Relaxed point defects in YTlTeSe (R3m)

Each is one defect in a periodic cell, named by the atoms that it adds and removes. Nearby atoms may have rearranged, and its site needn't be the most stable one. Unless it was free, the lattice is the bulk crystal's, which may come from another functional.

One interstitial H atom (HSe12Te12Tl12Y12, charge +1), loosely relaxed in r2SCAN:
49
Lattice="-8.6131 2.4864 -7.964 -2.1533 -8.7023 -7.964 -10.7664 1.2432 7.964" pbc="T T T"
Tl -10.737 -3.654 -12.287
H -12.06 -5.439 -9.98
Te -10.591 -6.328 -9.883
Te -6.512 -6.209 -9.792
Te -12.926 -2.52 -9.788
Te -8.633 -2.497 -9.801
Y -17.226 -4.97 -7.992
Y -4.317 -4.975 -7.977
Y -10.774 -1.244 -7.975
Y -8.559 -4.912 -7.882
Y -13.011 -4.922 -7.822
Se -4.31 -7.46 -6.491
Se -8.642 -7.447 -6.496
Se -19.387 -3.743 -6.504
Se -15.119 -3.707 -6.451
Se -10.777 -3.74 -6.501
Se -6.436 -3.702 -6.469
Se -12.924 0.001 -6.495
Se -8.615 0.002 -6.502
Tl -6.344 1.175 -4.412
Tl -10.814 1.172 -4.325
Tl -10.761 -6.209 -4.153
Tl -6.467 -6.218 -4.156
Tl -15.096 -6.213 -4.116
Tl -17.251 -2.488 -4.114
Tl -12.918 -2.482 -4.121
Tl -8.611 -2.472 -4.127
Tl -4.303 -2.489 -4.137
Tl -15.059 1.256 -4.136
Te -12.931 -4.973 -1.852
Te -15.069 -1.241 -1.854
Te -17.223 2.49 -1.859
Te -8.612 -4.964 -1.85
Te -10.755 -1.232 -1.83
Te -6.487 -1.208 -1.826
Te -2.174 -1.241 -1.841
Te -12.865 2.496 -1.827
Y -10.772 -3.734 -0.012
Y -6.471 -3.718 -0.003
Y -17.227 0.002 -0.029
Y -12.909 -0.006 -0.009
Y -4.323 0.013 0.008
Y -8.641 -0.079 0.093
Se -15.065 1.238 1.439
Se -12.929 -2.498 1.468
Se -8.625 -2.526 1.508
Se -10.768 1.251 1.479
Tl -10.781 -1.236 3.842
Y -10.779 1.241 7.945

One interstitial H atom (HSe23Te23Tl23Y23, charge -1), relaxed in r2SCAN:
93
Lattice="-12.9196 2.4864 -7.964 -10.7664 -11.1887 0 -12.9196 4.9728 7.964" pbc="T T T"
Y -23.671 -8.699 -7.932
Se -19.373 -3.713 -6.458
Se -17.215 0.009 -6.484
Se -12.887 -0.011 -6.501
Se -21.521 -7.472 -6.449
Tl -27.994 -6.125 -4.168
Tl -19.439 1.211 -4.178
Tl -14.992 1.222 -4.175
Tl -23.698 -6.228 -4.075
Tl -19.387 -6.198 -4.118
Tl -15.075 -6.2 -4.129
Tl -25.858 -2.536 -4.105
Tl -21.503 -2.446 -4.083
Tl -17.223 -2.433 -4.087
Tl -12.967 -2.442 -4.096
Tl -10.781 1.245 -4.109
Te -17.226 2.49 -2.13
Te -19.407 -8.677 -1.796
Te -15.079 -8.682 -1.807
Te -30.122 -5.019 -1.756
Te -25.872 -5.029 -1.758
Te -21.537 -4.957 -1.791
Te -8.61 -4.988 -1.802
Te -17.239 -4.939 -1.804
Te -12.938 -4.948 -1.808
Te -23.72 -1.268 -1.817
Te -10.758 -1.25 -1.814
Te -28.003 -1.225 -1.812
Te -19.354 -1.191 -1.758
Te -15.106 -1.175 -1.756
Te -6.454 -1.235 -1.824
Te -25.815 2.497 -1.812
Te -21.468 2.483 -1.766
Te -12.972 2.494 -1.755
Y -17.239 -7.432 0.03
Y -12.923 -7.44 0.034
Y -23.724 -3.768 0.046
Y -27.995 -3.692 0.034
Y -15.097 -3.661 0.047
Y -10.768 -3.741 0.031
Y -6.455 -3.724 0.02
Y -30.157 0.016 0.03
Y -25.848 0.02 0.03
Y -21.573 -0.022 0.03
Y -12.884 -0.01 0.042
Y -8.604 0.011 0.022
Y -4.298 0.012 0.026
Y -27.981 3.739 0.013
Y -23.624 3.724 0.043
Y -8.606 -7.462 0.058
Y -21.578 -7.448 0.056
Y -32.265 -3.768 0.068
Y -19.371 -3.68 0.056
Y -17.227 0.288 0.108
Y -19.133 3.592 0.106
Y -15.323 3.589 0.106
H -17.226 2.488 0.617
Se -12.913 -9.937 1.49
Se -23.762 -6.253 1.494
Se -19.389 -6.197 1.502
Se -15.084 -6.173 1.464
Se -10.765 -6.217 1.513
Se -30.147 -2.451 1.514
Se -25.836 -2.454 1.504
Se -21.567 -2.513 1.506
Se -12.899 -2.505 1.512
Se -8.62 -2.49 1.464
Se -17.232 -2.396 1.497
Se -23.712 1.242 1.509
Se -10.73 1.247 1.508
Se -27.999 1.261 1.492
Se -6.451 1.256 1.485
Se -21.451 4.923 1.504
Se -19.532 1.153 1.605
Se -14.922 1.164 1.615
Se -17.223 5.148 1.614
Tl -21.557 -4.992 3.82
Tl -30.183 -4.943 3.834
Tl -25.81 -4.937 3.83
Tl -19.387 -1.298 3.832
Tl -15.051 -1.267 3.823
Tl -23.691 -1.224 3.84
Tl -21.558 2.488 3.825
Tl -17.224 2.489 3.82
Tl -12.868 2.507 3.83
Tl -17.234 -4.98 3.854
Tl -10.722 -1.232 3.871
Tl -8.572 2.482 3.874
Te -17.225 0.007 6.138
Te -15.062 3.741 6.138
Te -19.386 -3.759 6.181
Te -23.675 -3.715 6.174
Te -10.734 3.731 6.176

One interstitial H atom (HSe23Te23Tl23Y23, atomic moments summing to 0.6 μB), relaxed in r2SCAN:
93
Lattice="-12.9196 2.4864 -7.964 -10.7664 -11.1887 0 -12.9196 4.9728 7.964" pbc="T T T"
Y -12.92 2.486 -7.952
Se -21.529 -7.459 -6.491
Se -19.381 -3.735 -6.484
Se -17.221 -0.001 -6.476
Se -12.914 -0.002 -6.484
Tl -15.07 -6.217 -4.151
Tl -23.681 -6.126 -4.216
Tl -17.238 -2.494 -4.15
Tl -19.39 1.235 -4.154
Tl -15.082 1.236 -4.202
Tl -10.688 1.203 -4.214
Tl -27.986 -6.209 -4.149
Tl -19.377 -6.221 -4.148
Tl -25.845 -2.491 -4.14
Tl -21.528 -2.479 -4.144
Tl -12.915 -2.48 -4.146
Te -12.798 2.559 -1.969
Te -19.374 -8.706 -1.828
Te -15.074 -8.708 -1.831
Te -30.145 -4.981 -1.833
Te -25.833 -5.015 -1.823
Te -21.531 -4.974 -1.83
Te -17.231 -4.974 -1.828
Te -12.926 -4.967 -1.835
Te -8.62 -4.966 -1.828
Te -27.989 -1.265 -1.805
Te -23.696 -1.257 -1.827
Te -19.381 -1.243 -1.822
Te -15.098 -1.238 -1.835
Te -10.804 -1.214 -1.817
Te -6.481 -1.24 -1.806
Te -25.846 2.473 -1.821
Te -21.54 2.479 -1.832
Te -17.232 2.461 -1.84
H -14.379 1.641 -0.814
Y -17.219 -7.459 0.015
Y -12.92 -7.451 0.007
Y -8.614 -7.455 0.006
Y -21.497 -7.441 0.039
Y -27.977 -3.766 0.019
Y -23.691 -3.755 0.012
Y -32.289 -3.729 0.014
Y -19.378 -3.722 0.014
Y -15.072 -3.72 0.014
Y -10.787 -3.701 0.008
Y -6.469 -3.729 0.02
Y -30.144 -0.012 0.022
Y -25.839 -0.013 0.024
Y -21.535 -0.007 0.015
Y -17.232 -0.001 0.037
Y -8.642 0.009 0.023
Y -4.315 0.001 0.018
Y -13.006 0.079 0.007
Y -15.046 3.616 0.004
Y -27.994 3.723 0.015
Y -23.685 3.721 0.009
Y -19.368 3.718 0.006
Se -12.916 -9.942 1.478
Se -23.68 -6.256 1.467
Se -19.36 -6.209 1.488
Se -15.066 -6.215 1.476
Se -10.768 -6.201 1.467
Se -30.135 -2.504 1.485
Se -25.83 -2.507 1.483
Se -21.535 -2.496 1.478
Se -17.226 -2.491 1.479
Se -12.937 -2.455 1.459
Se -8.627 -2.483 1.481
Se -27.991 1.238 1.484
Se -23.684 1.24 1.482
Se -19.387 1.239 1.479
Se -6.464 1.244 1.482
Se -10.799 1.262 1.473
Se -17.203 4.93 1.459
Se -21.52 4.962 1.468
Se -15.13 1.204 1.661
Tl -30.127 -4.993 3.809
Tl -25.839 -5.001 3.799
Tl -21.534 -4.979 3.81
Tl -17.21 -4.969 3.82
Tl -15.078 -1.269 3.835
Tl -23.688 -1.244 3.808
Tl -19.38 -1.244 3.809
Tl -10.789 -1.248 3.805
Tl -21.547 2.493 3.829
Tl -17.252 2.479 3.833
Tl -12.925 2.479 3.838
Tl -8.614 2.481 3.815
Te -23.691 -3.734 6.129
Te -19.38 -3.734 6.134
Te -17.235 -0.009 6.146
Te -15.083 3.722 6.14
Te -10.764 3.728 6.143
